Relaxed structures from a DFT study of these cases:
- the reaction Cu(CH3CN)* + CH3CN(g) → Cu(CH3CN)2* at a top Cu atom (originally bonded to 4 Cl) on CuCl2(001)
- the reaction Cu(CH3CN)2* + 2 Cl* → Cu vacancy + CuCl2(CH3CN)2(g) at a top Cu atom (originally bonded to 4 Cl) on CuCl2(001)
- the reaction Cu* + 2 Cl* → Cu vacancy + CuCl2(g) at a top Cu atom (originally bonded to 4 Cl) on CuCl2(001)
- the reaction Cu* + 2 Cl* + 2 CH3CN(g) → Cu vacancy + CuCl2(CH3CN)2(g) at a top Cu atom (originally bonded to 4 Cl) on CuCl2(001)
- the etch reaction CuCl2(s) + 2 CH3CN(g) → CuCl2(CH3CN)2(g) of bulk CuCl2 (C2/m)
- a top Cu atom (originally bonded to 4 Cl) carrying 1 CH3CN on CuCl2(001)
- a top Cu atom (originally bonded to 4 Cl) carrying 2 CH3CN on CuCl2(001)

They can include metastable forms and reference structures, such as a clean host or a free molecule. Learned potentials proposed many of the starting structures, and made any amorphous part.

A slab (4 C, 60 Cl, 30 Cu, 6 H and 2 N atoms), relaxed in r2SCAN+rVV10 with the first 30 atoms held:
102
Lattice="13.0369 0 0 -2.5868 12.7777 0 0 0 27.5" pbc="T T F"
Cl 9.778 0.508 6
Cl 6.129 1.36 6
Cl 2.48 2.212 6.001
Cl 11.868 3.064 6
Cl 8.219 3.916 6
Cl 4.57 4.767 6.001
Cl 0.921 5.619 6
Cl 10.309 6.471 6
Cl 6.66 7.323 6.001
Cl 3.011 8.175 6
Cl -0.638 9.027 6
Cl 8.75 9.879 6
Cl 5.101 10.73 6
Cl 1.452 11.582 6
Cl -2.197 12.434 6.001
Cu 4.473 0.582 7.36
Cu 0.824 1.434 7.36
Cu 10.212 2.286 7.36
Cu 6.563 3.138 7.36
Cu 2.914 3.989 7.36
Cu -0.735 4.841 7.36
Cu 8.653 5.693 7.36
Cu 5.004 6.545 7.36
Cu 1.355 7.397 7.36
Cu 10.743 8.249 7.36
Cu 7.094 9.1 7.36
Cu 3.445 9.952 7.36
Cu -0.204 10.804 7.36
Cu 9.184 11.656 7.36
Cu 5.535 12.508 7.36
Cl 12.205 0.656 8.719
Cl 8.559 1.505 8.719
Cl 4.903 2.355 8.717
Cl 1.256 3.206 8.72
Cl 10.648 4.062 8.721
Cl 7.002 4.915 8.714
Cl 3.345 5.771 8.713
Cl -0.297 6.61 8.723
Cl 9.091 7.469 8.717
Cl 5.445 8.316 8.722
Cl 1.796 9.174 8.722
Cl -1.854 10.023 8.72
Cl 7.53 10.88 8.714
Cl 3.882 11.727 8.72
Cl 0.231 12.581 8.719
Cl 4.934 0.179 11.711
Cl 1.301 1.05 11.726
Cl 10.656 1.962 11.737
Cl 7.034 2.721 11.704
Cl 3.365 3.576 11.721
Cl 9.018 5.393 11.734
Cl 5.453 5.99 11.697
Cl 11.263 7.838 11.718
Cl 7.677 8.755 11.732
Cl 0.292 10.409 11.715
Cl 9.694 11.3 11.725
Cl 6.017 12.144 11.738
Cl -0.303 4.492 11.766
Cl 1.85 6.996 11.779
Cl 3.94 9.55 11.779
Cu 9.285 7.353 12.826
Cu 7.173 4.677 12.879
Cu -1.41 9.663 13.016
Cu 12.664 0.306 13.063
Cu 9.004 1.162 13.091
Cu 5.377 1.943 13.058
Cu 1.714 2.84 13.073
Cu 11.071 3.719 13.116
Cu 3.865 5.349 13.075
Cu 0.151 6.266 13.116
Cu 2.302 8.772 13.11
Cu 7.977 10.525 13.052
Cu 0.692 12.193 13.055
Cu 4.457 11.266 13.151
Cl 5.807 3.686 14.439
Cl 2.189 4.612 14.436
Cl 7.683 6.355 14.413
Cl 9.97 8.883 14.383
Cl -0.929 11.388 14.442
Cl 8.452 12.324 14.424
Cl 7.363 0.342 14.462
Cl 3.734 1.156 14.45
Cl 0.076 2.068 14.451
Cl 9.441 2.928 14.47
Cl 11.539 5.48 14.498
Cl 0.645 8.01 14.499
Cl 6.358 9.923 14.529
Cl 2.722 10.546 14.485
Cl 4.302 7.017 14.585
Cu 6.187 7.743 15.631
H 10.724 7.091 16.837
N 7.74 7.912 16.836
N 4.95 8.579 16.95
C 8.84 7.863 17.165
C 4.23 9.392 17.325
H 3.634 11.372 17.337
C 10.225 7.768 17.537
H 10.692 8.75 17.46
H 2.323 10.192 17.479
C 3.342 10.423 17.79
H 10.32 7.385 18.553
H 3.394 10.5 18.876

A slab (4 C, 60 Cl, 30 Cu, 6 H and 2 N atoms, net moment 30 μB), relaxed in r2SCAN+rVV10 with the first 30 atoms held:
102
Lattice="13.0369 0 0 -2.5868 12.7777 0 0 0 27.5" pbc="T T F"
Cl 9.778 0.508 6
Cl 6.129 1.36 6
Cl 2.48 2.212 6.001
Cl 11.868 3.064 6
Cl 8.219 3.916 6
Cl 4.57 4.767 6.001
Cl 0.921 5.619 6
Cl 10.309 6.471 6
Cl 6.66 7.323 6.001
Cl 3.011 8.175 6
Cl -0.638 9.027 6
Cl 8.75 9.879 6
Cl 5.101 10.73 6
Cl 1.452 11.582 6
Cl -2.197 12.434 6.001
Cu 4.473 0.582 7.36
Cu 0.824 1.434 7.36
Cu 10.212 2.286 7.36
Cu 6.563 3.138 7.36
Cu 2.914 3.989 7.36
Cu -0.735 4.841 7.36
Cu 8.653 5.693 7.36
Cu 5.004 6.545 7.36
Cu 1.355 7.397 7.36
Cu 10.743 8.249 7.36
Cu 7.094 9.1 7.36
Cu 3.445 9.952 7.36
Cu -0.204 10.804 7.36
Cu 9.184 11.656 7.36
Cu 5.535 12.508 7.36
Cl 12.207 0.656 8.722
Cl 8.559 1.506 8.721
Cl 4.904 2.36 8.718
Cl 1.259 3.209 8.722
Cl 10.65 4.06 8.722
Cl 6.998 4.913 8.716
Cl 3.342 5.768 8.714
Cl -0.299 6.616 8.721
Cl 9.088 7.47 8.716
Cl 5.444 8.317 8.722
Cl 1.786 9.175 8.717
Cl -1.861 10.029 8.718
Cl 7.526 10.884 8.714
Cl 3.878 11.733 8.717
Cl 0.228 12.583 8.719
Cl 4.83 0.278 11.724
Cl 6.969 2.784 11.721
Cl 9.032 5.383 11.706
Cl 11.17 7.921 11.72
Cl 3.749 9.705 11.704
Cl 0.164 10.515 11.725
Cl 1.202 1.125 11.781
Cl 10.602 1.971 11.771
Cl 3.287 3.656 11.777
Cl -0.351 4.521 11.772
Cl 5.431 6.066 11.751
Cl 1.766 7.056 11.772
Cl 7.648 8.777 11.751
Cl 9.584 11.357 11.776
Cl 5.95 12.174 11.773
Cu 7.181 4.757 12.883
Cu 9.278 7.322 12.882
Cu 12.574 0.348 13.13
Cu 8.908 1.222 13.094
Cu 5.275 2.052 13.056
Cu 1.634 2.911 13.131
Cu 10.995 3.776 13.109
Cu 3.78 5.486 13.092
Cu 0.05 6.331 13.092
Cu 2.188 8.865 13.096
Cu -1.486 9.726 13.055
Cu 7.89 10.509 13.092
Cu 4.26 11.402 13.096
Cu 0.613 12.269 13.101
Cl 5.756 3.793 14.438
Cl 7.805 6.387 14.422
Cl 9.939 8.911 14.437
Cl 7.27 0.414 14.463
Cl 3.654 1.262 14.48
Cl -0.001 2.109 14.514
Cl 9.379 2.961 14.485
Cl 2.135 4.683 14.502
Cl 11.476 5.523 14.483
Cl 4.047 7.363 14.462
Cl 0.515 8.097 14.463
Cl 6.103 9.877 14.463
Cl 2.565 10.672 14.455
Cl -1.032 11.472 14.479
Cl 8.35 12.283 14.501
Cu 6.017 7.85 15.539
H 3.701 3.879 16.809
N 5.551 6.363 16.757
N 7.382 8.599 16.758
H 9.428 10.923 16.824
C 5.099 5.366 17.104
C 8.269 9.241 17.105
H 10.301 9.505 17.437
H 5.254 3.328 17.469
C 4.505 4.12 17.509
C 9.372 10.072 17.507
H 4.103 4.205 18.519
H 9.225 10.425 18.528

A slab (4 C, 60 Cl, 30 Cu, 6 H and 2 N atoms, net moment 30 μB), relaxed in r2SCAN+rVV10 with the first 30 atoms held:
102
Lattice="13.0369 0 0 -2.5868 12.7777 0 0 0 27.5" pbc="T T F"
Cl 9.778 0.508 6
Cl 6.129 1.36 6
Cl 2.48 2.212 6.001
Cl 11.868 3.064 6
Cl 8.219 3.916 6
Cl 4.57 4.767 6.001
Cl 0.921 5.619 6
Cl 10.309 6.471 6
Cl 6.66 7.323 6.001
Cl 3.011 8.175 6
Cl -0.638 9.027 6
Cl 8.75 9.879 6
Cl 5.101 10.73 6
Cl 1.452 11.582 6
Cl -2.197 12.434 6.001
Cu 4.473 0.582 7.36
Cu 0.824 1.434 7.36
Cu 10.212 2.286 7.36
Cu 6.563 3.138 7.36
Cu 2.914 3.989 7.36
Cu -0.735 4.841 7.36
Cu 8.653 5.693 7.36
Cu 5.004 6.545 7.36
Cu 1.355 7.397 7.36
Cu 10.743 8.249 7.36
Cu 7.094 9.1 7.36
Cu 3.445 9.952 7.36
Cu -0.204 10.804 7.36
Cu 9.184 11.656 7.36
Cu 5.535 12.508 7.36
Cl 12.206 0.656 8.722
Cl 8.558 1.506 8.72
Cl 4.905 2.359 8.717
Cl 1.258 3.209 8.722
Cl 10.65 4.059 8.722
Cl 6.998 4.913 8.716
Cl 3.342 5.768 8.714
Cl -0.3 6.616 8.722
Cl 9.088 7.47 8.716
Cl 5.444 8.317 8.722
Cl 1.785 9.176 8.717
Cl -1.862 10.029 8.718
Cl 7.526 10.884 8.714
Cl 3.878 11.733 8.717
Cl 0.228 12.584 8.718
Cl 4.831 0.286 11.726
Cl 6.97 2.793 11.72
Cl 9.033 5.395 11.705
Cl 11.171 7.93 11.724
Cl 3.751 9.71 11.706
Cl 0.166 10.521 11.725
Cl 1.201 1.133 11.782
Cl 10.602 1.979 11.773
Cl 3.288 3.662 11.775
Cl -0.35 4.528 11.772
Cl 5.43 6.076 11.753
Cl 1.767 7.063 11.775
Cl 7.651 8.784 11.752
Cl 9.59 11.362 11.779
Cl 5.95 12.182 11.776
Cu 7.181 4.768 12.882
Cu 9.279 7.33 12.885
Cu 12.575 0.354 13.133
Cu 8.908 1.229 13.096
Cu 5.275 2.062 13.053
Cu 1.635 2.919 13.13
Cu 10.996 3.784 13.111
Cu 3.778 5.494 13.092
Cu 0.049 6.338 13.093
Cu 2.191 8.872 13.099
Cu -1.483 9.735 13.059
Cu 7.889 10.518 13.092
Cu 4.261 11.407 13.1
Cu 0.613 12.274 13.102
Cl 5.754 3.802 14.436
Cl 7.808 6.393 14.427
Cl 9.942 8.917 14.439
Cl 7.27 0.422 14.465
Cl 3.657 1.269 14.478
Cl -0.001 2.118 14.513
Cl 9.378 2.969 14.485
Cl 2.133 4.691 14.5
Cl 11.477 5.53 14.486
Cl 4.049 7.366 14.465
Cl 0.518 8.101 14.465
Cl 6.103 9.883 14.464
Cl 2.564 10.679 14.46
Cl -1.03 11.48 14.484
Cl 8.351 12.29 14.504
Cu 6.018 7.856 15.539
N 5.557 6.369 16.76
N 7.383 8.605 16.759
H 9.427 10.931 16.812
H 3.629 3.947 16.873
C 5.099 5.374 17.108
C 8.267 9.253 17.105
H 5.21 3.32 17.375
C 4.496 4.132 17.512
H 10.294 9.523 17.457
C 9.364 10.09 17.508
H 9.205 10.459 18.521
H 4.185 4.185 18.555

A molecule (4 C, 2 Cl, 1 Cu, 6 H and 2 N atoms, net moment 1 μB), relaxed in r2SCAN+rVV10:
15
pbc="F F F"
Cu -0.224 0.347 0.095
Cl -1.862 0.314 -1.381
Cl 0.926 1.147 1.797
N -1.043 -1.038 1.176
C -1.637 -1.722 1.88
C -2.387 -2.574 2.766
H -3.428 -2.613 2.447
H -2.335 -2.184 3.782
H -1.972 -3.581 2.75
N 1.067 0.984 -1.202
C 1.756 1.527 -1.939
C 2.619 2.216 -2.864
H 2.017 2.757 -3.594
H 3.251 1.498 -3.387
H 3.251 2.921 -2.324
